Relaxed surfaces of AlLiZr6I12 (R-3)

Miller indices refer to the conventional cell with roughly a = 14.8 Å, c = 10.1 Å. A slab's termination, or an adsorbate's site, needn't be the most stable one. Unless it was free, the lattice is the bulk crystal's, which may come from another functional.

A (11-20) slab (2 Al, 24 I, 2 Li and 12 Zr atoms), relaxed in r2SCAN+rVV10:
40
Lattice="9.1904 0 0 3.7594 9.4614 0 0 0 30.4776" pbc="T T F"
I 5.473 5.12 7.544
I 9.168 3.64 8.617
I 8.237 7.622 9.22
Zr 6.465 3.287 9.609
I 3.737 2.224 9.794
Zr 5.674 6.496 10.106
I 2.719 6.212 10.401
I 7.365 0.785 10.885
Zr 8.846 5.336 10.997
Li 4.583 0.007 11.508
Al 6.5 4.72 11.658
Zr 4.085 4.128 12.032
I 5.547 8.692 12.051
I 10.234 3.305 12.634
Zr 7.295 2.808 13.038
I 9.236 7.255 13.221
Zr 6.474 6.331 13.556
I 4.627 1.848 13.803
I 3.719 5.85 14.485
I 8.234 0.425 14.892
I 7.432 4.305 15.585
I 6.516 8.342 15.993
I 1.848 2.883 16.674
Zr 3.76 7.861 16.921
I 10.189 6.937 17.256
Zr 8.37 1.923 17.44
I 5.431 1.426 17.843
Zr 2.389 0.603 18.446
I 4.687 5.5 18.427
Al 9.165 0.01 18.819
Li 1.892 4.724 18.97
Zr 10.579 8.856 19.48
I 8.3 3.946 19.593
I 7.515 7.98 20.077
Zr 4.56 7.696 20.371
I 2.738 2.507 20.683
Zr 9.2 1.443 20.869
I 11.188 6.57 21.257
I 6.498 1.091 21.86
I 4.761 9.073 22.934

A (10-10) slab (3 Al, 36 I, 3 Li and 18 Zr atoms), relaxed in r2SCAN+rVV10:
60
Lattice="10.1809 0 0 0 14.7932 0 0 0 31.5957" pbc="T T F"
I 6.724 6.322 7.556
I 6.718 10.328 8.616
I 10.053 8.002 9.223
Zr 5.385 7.91 9.612
I 3.389 5.739 9.82
Zr 8.078 5.992 10.127
I 6.763 3.417 10.455
I 3.384 9.674 10.841
Zr 8.077 9.304 10.984
Li 1.654 7.411 11.502
Al 6.679 7.355 11.684
I 3.37 13.733 11.793
I 10.088 5.098 12.094
Zr 5.263 5.349 12.079
I 6.753 11.456 12.584
I 3.381 2.913 12.805
Zr 5.262 8.92 13.001
I 10.088 9.132 13.12
I 6.76 0.58 13.496
Zr 8.236 6.874 13.566
Zr 1.998 0.484 13.819
I 3.372 6.822 13.822
I 0.046 13.12 14.095
Zr 4.826 13.335 14.334
I 6.697 4.465 14.513
I 3.422 10.769 14.749
I 0.058 2.26 15.102
Zr 4.847 1.971 15.234
I 6.816 8.504 15.577
Al 3.394 0 15.798
Li 8.484 0 15.798
I 10.152 6.289 16.019
Zr 1.941 12.822 16.361
I 6.73 12.533 16.493
I 3.365 4.024 16.847
I 0.09 10.328 17.083
Zr 1.961 1.458 17.262
I 6.741 1.673 17.5
I 3.415 7.971 17.774
Zr 4.789 14.309 17.777
Zr 8.732 7.919 18.03
I 0.028 14.213 18.1
I 6.88 5.661 18.476
Zr 1.525 5.873 18.594
I 3.406 11.88 18.791
I 0.034 3.337 19.012
Zr 1.524 9.445 19.517
I 6.88 9.696 19.502
I 3.418 1.06 19.803
Al 0.108 7.438 19.911
Li 5.134 7.382 20.094
Zr 8.891 5.489 20.612
I 3.404 5.119 20.755
I 0.024 11.377 21.14
Zr 8.89 8.802 21.469
I 3.399 9.055 21.775
Zr 1.402 6.883 21.983
I 6.915 6.792 22.372
I 0.07 4.465 22.98
I 0.063 8.471 24.04

A (10-11) slab (4 Al, 48 I, 4 Li and 24 Zr atoms), relaxed in r2SCAN+rVV10:
80
Lattice="9.1904 0 0 -3.7594 17.5601 0 0 0 30.9412" pbc="T T F"
I -1.791 11.938 7.739
I 4.706 3.251 7.802
Li -1.514 14.546 8.12
I 7.433 6.226 8.409
I 1.075 15.026 8.362
I 7.501 0.551 8.998
I 0.997 9.335 9.004
Zr 7.252 3.442 9.195
Zr 0.776 12.209 9.226
I 1.038 3.5 9.631
I 3.749 12.278 9.63
I 3.741 6.455 10.246
I -2.804 15.287 10.297
Zr 4.1 3.599 10.643
Zr -2.342 12.373 10.66
I 3.756 0.574 10.842
I 6.463 9.4 10.84
Zr 6.47 6.186 11.175
Zr 0.002 14.938 11.184
Al 6.447 3.7 11.549
Al -0.004 12.446 11.591
Zr 6.51 1.189 11.706
Zr 0.037 9.927 11.722
I 0.027 6.765 12.102
I 2.743 15.515 12.096
Zr -0.328 3.777 12.261
Zr 2.413 12.543 12.28
I 0.057 0.898 12.709
I 2.784 9.674 12.695
I 2.726 3.833 13.257
I 5.46 12.637 13.257
Zr 5.662 3.917 13.907
Zr -0.799 12.689 13.939
I 5.525 6.855 13.998
I -0.953 15.626 13.986
I 5.576 1.049 14.517
I -0.905 9.837 14.522
I -0.866 4.063 15.139
I 1.857 12.843 15.14
Li 8.331 1.174 15.443
Li 1.903 9.872 15.499
I 1.91 6.984 15.802
I 4.618 15.764 15.801
I 1.949 1.21 16.42
I 4.658 9.998 16.425
I 4.71 4.192 16.943
Zr 4.572 7.13 17.034
I -1.763 12.98 16.955
Zr -1.917 15.917 17.002
I 7.509 7.213 17.684
I 1.014 15.97 17.684
I 7.451 1.373 18.246
I 0.987 10.148 18.232
Zr 1.372 7.27 18.68
Zr 4.062 16.064 18.661
I 1.017 4.282 18.839
I 3.731 13.092 18.845
Zr 1.007 1.119 19.22
Zr 3.724 9.858 19.235
Al 3.788 7.347 19.392
Al -2.712 16.161 19.35
Zr 3.765 4.861 19.767
Zr -2.717 13.669 19.757
I 3.771 1.646 20.101
I 6.479 10.473 20.099
Zr 6.134 7.447 20.298
Zr -0.374 16.233 20.281
I 0.088 13.32 20.645
I 6.494 4.592 20.695
I 0.006 7.547 21.31
I 2.725 16.329 21.311
Zr 2.982 7.605 21.746
Zr -3.491 16.397 21.715
I 0.047 1.711 21.938
I 2.733 10.495 21.944
I 2.801 4.821 22.532
I 5.4 13.58 22.579
Li -1.202 14.061 22.821
I 5.529 7.796 23.14
I -0.924 16.669 23.202

A (31-42) slab (4 Al, 48 I, 4 Li and 24 Zr atoms), relaxed in r2SCAN+rVV10 with the first 40 atoms held:
80
Lattice="9.1904 0 0 -1.6715 24.019 0 0 0 29.7586" pbc="T T F"
Zr 4.811 23.19 13.022
I 3.791 7.542 13.327
I 0.046 0.096 13.394
I 5.577 1.94 13.396
Li 8.355 2.898 13.422
I 1.942 3.857 13.449
I 0.075 9.448 13.414
I 5.674 11.247 13.446
Zr -0.872 12.525 13.437
I 2.085 13.082 13.398
Zr 5.131 14.125 13.447
Al 7.519 14.908 13.422
Zr 0.716 15.691 13.398
I 3.763 16.734 13.447
Zr 6.719 17.29 13.408
I 0.173 18.569 13.398
I 5.772 20.368 13.431
I 7.472 5.701 13.451
I 2.056 22.273 13.518
Zr 1.036 6.626 13.823
Zr 7.527 14.907 15.936
I 4.835 23.279 16.241
I 2.791 1.165 16.328
I 4.8 4.8 16.312
Al 1.044 6.625 16.336
Zr 3.432 7.408 16.311
Zr 0.244 9.008 16.322
I 2.889 10.286 16.312
I -0.703 12.085 16.345
I 1.09 15.832 16.308
I 6.621 17.676 16.31
Li 0.208 18.635 16.336
I 8.389 2.964 16.36
Zr 1.844 4.243 16.351
Zr 7.846 5.843 16.361
I 6.478 8.451 16.36
I 4.771 13.991 16.431
I 2.986 19.593 16.362
I -0.674 21.438 16.364
Zr 2.08 22.363 16.737
I 9.18 0.096 7.553
I 5.506 1.886 7.622
I 5.754 20.438 7.569
I 2.095 22.234 7.586
Zr 4.807 23.161 8.038
I 2.747 0.992 10.533
Zr 5.694 1.419 10.489
I 8.252 2.856 10.485
I -0.741 12.168 10.523
I 4.806 14.019 10.513
I 1.027 15.84 10.47
I 6.598 17.693 10.467
I 2.976 19.494 10.518
Zr 5.611 20.692 10.473
I -0.629 21.368 10.505
Zr 2.411 22.337 10.485
Al 4.827 23.065 10.532
Zr 7.183 23.972 10.461
Zr 7.533 14.873 10.944
Zr 1.021 6.611 18.799
Li 2.572 9.713 18.858
I 5.611 2.074 19.172
I 5.818 20.514 19.239
Al 2.049 22.433 19.221
Zr 4.46 23.169 19.243
I 9.175 0.151 19.282
Zr 2.935 0.781 19.257
I 1.967 3.814 19.309
I 7.521 5.685 19.308
I 3.816 7.437 19.343
I -0.001 9.355 19.332
I 0.308 18.652 19.282
Zr 2.868 20.08 19.266
Zr -0.31 21.551 19.294
Li 5.274 1.462 21.707
Zr 2.072 22.333 21.703
I 3.066 19.612 22.147
I -0.626 21.407 22.22
I 4.851 23.222 22.241
I 2.715 1.073 22.26

A (21-31) slab (3 Al, 36 I, 3 Li and 18 Zr atoms), relaxed in r2SCAN+rVV10 with the first 31 atoms held:
60
Lattice="9.1904 0 0 1.0439 16.0039 0 0 0 30.52" pbc="T T F"
I 9.266 11.41 11.873
I 3.791 9.521 12.134
I 7.472 7.733 12.591
Zr 1.036 8.71 12.789
I 1.942 5.919 12.925
Li 8.355 4.972 13.074
I 5.577 4.024 13.222
Zr 6.483 1.233 13.358
I 9.237 2.211 13.556
I 3.727 0.423 14.013
I 8.487 14.537 14.274
I 2.889 12.762 14.57
Zr 9.435 11.507 14.812
I 6.478 10.967 14.952
Zr 3.432 9.932 15.093
Al 1.044 9.167 15.26
Zr 7.846 8.402 15.427
I 4.8 7.367 15.568
Zr 1.844 6.827 15.708
I 8.389 5.571 15.95
I 2.791 3.796 16.246
I 6.507 1.907 16.507
I 0.998 0.119 16.964
Zr 3.752 1.096 17.161
I 5.701 14.309 17.298
Li 2.924 13.362 17.446
I 9.336 12.415 17.595
Zr 1.052 9.624 17.731
I 3.806 10.601 17.929
I 7.487 8.813 18.385
I 2.012 6.924 18.647
I 5.498 2.939 7.551
I 9.172 1.161 7.81
I 4.802 15.326 8.183
Zr 6.47 0.315 8.459
I 8.457 13.554 8.494
I 8.247 4.407 10.192
Zr 5.686 3.003 10.456
I 2.74 2.586 10.58
Zr 8.848 1.548 10.696
Al 6.488 0.679 10.928
Zr 5.117 15.952 11.016
I 2.079 14.997 11.207
Zr 8.314 14.339 11.303
I 5.678 13.165 11.563
I 5.62 5.2 18.877
Zr 2.944 3.94 19.198
I 9.18 3.338 19.337
Zr 6.137 2.341 19.48
Al 3.728 1.606 19.594
Zr 1.365 0.765 19.825
I 8.537 15.734 19.96
Zr 5.588 15.308 20.067
I 3.025 13.914 20.34
Li 5.286 5.078 21.484
Zr 3.747 1.971 22.051
I 2.723 4.788 22.088
I 6.525 2.944 22.417
I 1.05 1.156 22.728
I 5.783 15.379 22.984

A (3-1-21) slab (3 Al, 36 I, 3 Li and 18 Zr atoms), relaxed in r2SCAN+rVV10 with the first 37 atoms held:
60
Lattice="9.1904 0 0 -1.0439 16.0039 0 0 0 31.3035" pbc="T T F"
I 6.399 13.736 11.873
Zr 5.104 7.312 12.002
I 4.63 0.717 12.309
Zr 2.708 9.901 12.32
I 1.817 3.839 12.604
I 8.15 6.836 12.931
I 5.463 9.973 13.359
Zr 7.275 0.197 13.477
Li 4.595 3.419 13.465
Zr 1.916 6.64 13.454
I 2.683 12.868 13.571
I 1.041 0.001 14
I 7.373 2.998 14.327
I 4.56 6.12 14.621
Zr 5.439 12.94 14.611
Zr 3.043 15.529 14.929
I 1.747 9.105 15.058
I 8.193 12.218 15.298
Al 5.431 15.227 15.652
I 3.713 2.233 16.005
I 0.968 5.345 16.246
Zr 7.819 14.926 16.375
Zr 6.467 1.511 16.693
I 7.345 8.331 16.682
I 4.533 11.453 16.977
I 1.675 14.449 17.304
I 0.032 1.583 17.732
Zr 0.8 7.81 17.85
Li 7.311 11.032 17.838
Zr 4.631 14.254 17.827
I 6.443 4.478 17.944
I 3.756 7.615 18.373
I 0.898 10.611 18.7
Zr 0.008 4.55 18.984
I 7.276 13.734 18.994
Zr 6.802 7.139 19.302
I 5.506 0.715 19.431
I 3.712 6.065 7.577
I 0.943 9.078 7.892
Zr 3.499 8.535 9.13
I 0.008 5.263 9.233
I 6.459 8.376 9.585
I 3.654 11.314 9.92
Zr 2.714 5.377 10.241
Zr 0.324 7.913 10.506
I 5.446 4.566 10.922
Al 2.699 7.628 11.307
I -0.018 10.595 11.607
I 2.811 3.833 19.643
Al 0.012 6.823 19.991
I 6.459 9.879 20.391
Zr 2.389 6.573 20.783
Zr 0.005 9.07 21.055
I 8.157 3.084 21.426
I 5.44 6.069 21.736
Li 1.549 3.347 21.904
I 2.711 9.196 22.086
Zr 8.393 5.95 22.163
I 1.791 5.43 23.52
I 8.208 8.401 23.738

A (4-3-11) slab (4 Al, 48 I, 4 Li and 24 Zr atoms), relaxed in r2SCAN+rVV10 with the first 47 atoms held:
80
Lattice="10.9093 0 0 3.6958 17.5736 0 0 0 31.9214" pbc="T T F"
Zr 5.913 5.692 12.398
Zr 2.557 6.822 12.369
Zr 5.242 9.169 12.381
Li 12.317 10.845 12.606
Zr 8.483 12.521 12.831
Zr 11.169 14.868 12.842
Zr 7.812 15.999 12.814
I 7.681 3.702 14.21
I 10.88 6.388 14.238
I 6.02 11.697 14.219
I 4.657 0.908 14.271
I 0.691 2.327 14.301
I 3.726 4.959 14.329
I 3.005 9.02 14.266
I 9.948 10.439 14.296
I 13.031 13.139 14.298
Al 9.15 14.46 14.283
I 5.27 15.782 14.268
I 12.281 17.224 14.347
I 6.924 7.646 14.357
Zr 7.132 14.053 15.724
Zr 9.818 16.4 15.736
Zr 10.489 12.922 15.753
Li 2.288 0.502 15.961
Zr 9.363 2.178 16.185
Zr 1.139 4.525 16.197
Zr 8.692 5.655 16.169
I 6.899 1.353 17.574
Al 10.03 4.117 17.638
I 6.149 5.438 17.623
I 9.232 8.138 17.625
I 12.257 10.932 17.564
I 4.545 13.618 17.592
I 7.58 16.251 17.621
I 10.828 0.096 17.651
I 3.001 2.796 17.653
I 2.251 6.881 17.702
I 5.266 9.557 17.656
I 8.301 12.189 17.684
I 11.499 14.876 17.712
Zr 11.368 2.579 19.107
Zr 8.012 3.709 19.079
Zr 10.697 6.056 19.091
Li 6.863 7.732 19.315
Zr 3.029 9.408 19.54
Zr 13.267 12.886 19.523
Zr 5.714 11.755 19.552
I 6.15 5.495 7.473
I 2.276 6.796 7.51
I 5.42 9.526 7.556
Zr 3.322 8.732 9.444
Li 7.255 4.187 9.5
Zr 3.915 5.373 9.477
Zr 6.53 7.66 9.51
I 1.5 4.52 10.842
I 11.646 8.597 10.835
I 5.272 3.148 10.906
I 8.525 5.998 10.933
I 3.776 11.251 10.869
I 10.771 12.709 10.922
I 6.843 14.059 10.897
I 9.973 16.733 10.938
Al 4.577 7.232 10.979
I 7.724 9.981 10.953
Al 3.693 11.346 20.948
I 9.209 1.838 20.966
I 1.43 4.518 21.019
I 8.414 5.864 20.996
I 4.507 7.318 21.037
I 11.469 8.58 20.963
I 10.75 12.616 21.009
I 13.842 15.338 21.033
I 7.542 9.976 21.073
I 6.777 14.03 21.082
Zr 12.636 10.94 22.424
Zr 4.338 13.221 22.449
Zr 4.957 9.836 22.471
I 2.853 9.036 24.34
I 13.02 13.094 24.343
I 5.996 11.767 24.392

A (13-41) slab (4 Al, 48 I, 4 Li and 24 Zr atoms), relaxed in r2SCAN+rVV10 with the first 55 atoms held:
80
Lattice="10.9093 0 0 3.6958 17.5736 0 0 0 32.924" pbc="T T F"
Zr 4.788 0.752 11.973
I 3.885 6.817 12.218
I 9.336 2.271 12.448
Zr 3.436 3.95 12.672
Zr 3.237 13.328 12.661
I 7.706 15.29 12.715
I 2.227 10.57 12.888
Li 12.317 17.072 13.107
I 7.803 5.999 13.326
I 2.324 1.28 13.499
Zr 6.594 12.62 13.543
Zr 6.793 3.242 13.553
I 11.604 14.298 13.766
I 6.145 9.752 13.997
I 11.759 5.096 14.21
Zr 5.242 15.818 14.242
I 6.252 0.526 14.509
Al 4.575 13.457 14.785
I 10.112 8.813 15.061
Zr 3.908 11.095 15.327
I 4.605 4.243 15.36
I 13.914 17.161 15.572
I 8.456 12.615 15.803
Zr 9.571 6.098 16.016
Zr 13.466 14.293 16.026
I 3.13 8.06 16.07
I 8.561 3.34 16.243
Li 7.742 9.841 16.462
I 6.924 16.343 16.681
Zr 2.018 5.389 16.898
I 12.354 11.623 16.854
Zr 5.913 13.585 16.908
I 7.028 7.068 17.121
I 1.57 2.522 17.352
Zr 11.576 8.588 17.597
I 10.88 15.44 17.564
I 5.373 10.87 17.863
Al 10.909 6.226 18.139
I 5.536 1.583 18.415
Zr 10.242 3.865 18.682
I 3.726 14.587 18.714
I 9.339 9.931 18.927
I 3.881 5.385 19.158
I 9.465 0.83 19.425
Zr 8.891 7.063 19.381
Zr 8.692 16.441 19.371
I 7.681 13.683 19.598
Li 3.167 2.611 19.817
I 2.348 9.113 20.036
I 7.779 4.393 20.209
Zr 1.338 6.355 20.263
Zr 12.048 15.733 20.252
I 6.149 17.411 20.476
I 11.6 12.865 20.706
Zr 7.001 1.358 20.951
I 6.314 2.025 7.525
I 4.75 5.714 8.262
Zr 4.207 2.955 9.329
I 8.593 4.936 9.412
I 3.189 0.249 9.543
Li 2.744 6.147 9.939
Zr 7.442 2.346 10.206
I 1.541 3.827 10.317
I 10.778 17.023 10.602
Zr 6.131 5.406 10.904
I 5.39 12.356 10.889
Al 5.441 3.098 11.476
I 3.753 16.024 11.672
I 0.819 3.66 21.248
Al 10.043 16.58 21.452
I 10.094 7.324 22.027
Zr 9.402 14.24 22.019
I 4.702 2.65 22.324
I 13.872 15.754 22.556
Zr 8.036 17.32 22.722
I 8.596 1.829 23.377
I 6.912 14.727 23.473
Zr 11.312 16.666 23.589
I 10.809 13.948 24.548
I 5.497 0.055 25.379

A (02-21) slab (2 Al, 24 I, 2 Li and 12 Zr atoms), relaxed in r2SCAN+rVV10 with the first 19 atoms held:
40
Lattice="10.9093 0 0 -0.8794 10.8738 0 0 0 27.8753" pbc="T T F"
I 7.904 0.454 11.62
Zr 4.316 5.399 12.15
I 8.683 7.551 12.14
Zr 5.667 2.141 12.472
I 10.215 3.734 12.455
I 0.082 10.762 12.922
Zr 7.672 4.998 13.207
I 1.729 6.964 13.259
I 3.204 3.114 13.761
Li 9.501 1.299 13.938
I 4.01 10.357 14.115
I 5.484 6.508 14.616
Zr -0.459 8.474 14.668
I 7.132 2.709 14.953
Zr 2.426 0.456 15.404
I 7.908 9.738 15.42
I 9.44 5.921 15.735
Zr 2.898 8.072 15.725
I 0.189 2.144 16.255
I 5.588 5.731 7.499
I 7.171 1.951 7.886
I 9.48 5.294 8.775
Zr 5.059 3.462 9.267
I 2.506 4.675 9.957
Zr 7.003 6.24 9.99
I 4.052 0.945 10.322
Zr 8.318 3.086 10.312
I 4.825 7.962 10.813
Al 6.321 4.221 11.271
Al 0.892 9.25 16.602
I 2.369 5.411 17.028
I 4.065 1.654 17.561
Zr 9.81 10.391 17.553
Zr 0.194 7.234 17.855
I 4.795 8.875 17.932
Zr 2.139 10.031 18.596
Li 3.523 6.796 18.947
I 8.655 8.182 19.128
I 0.92 0.647 20.005
I 1.572 7.75 20.469
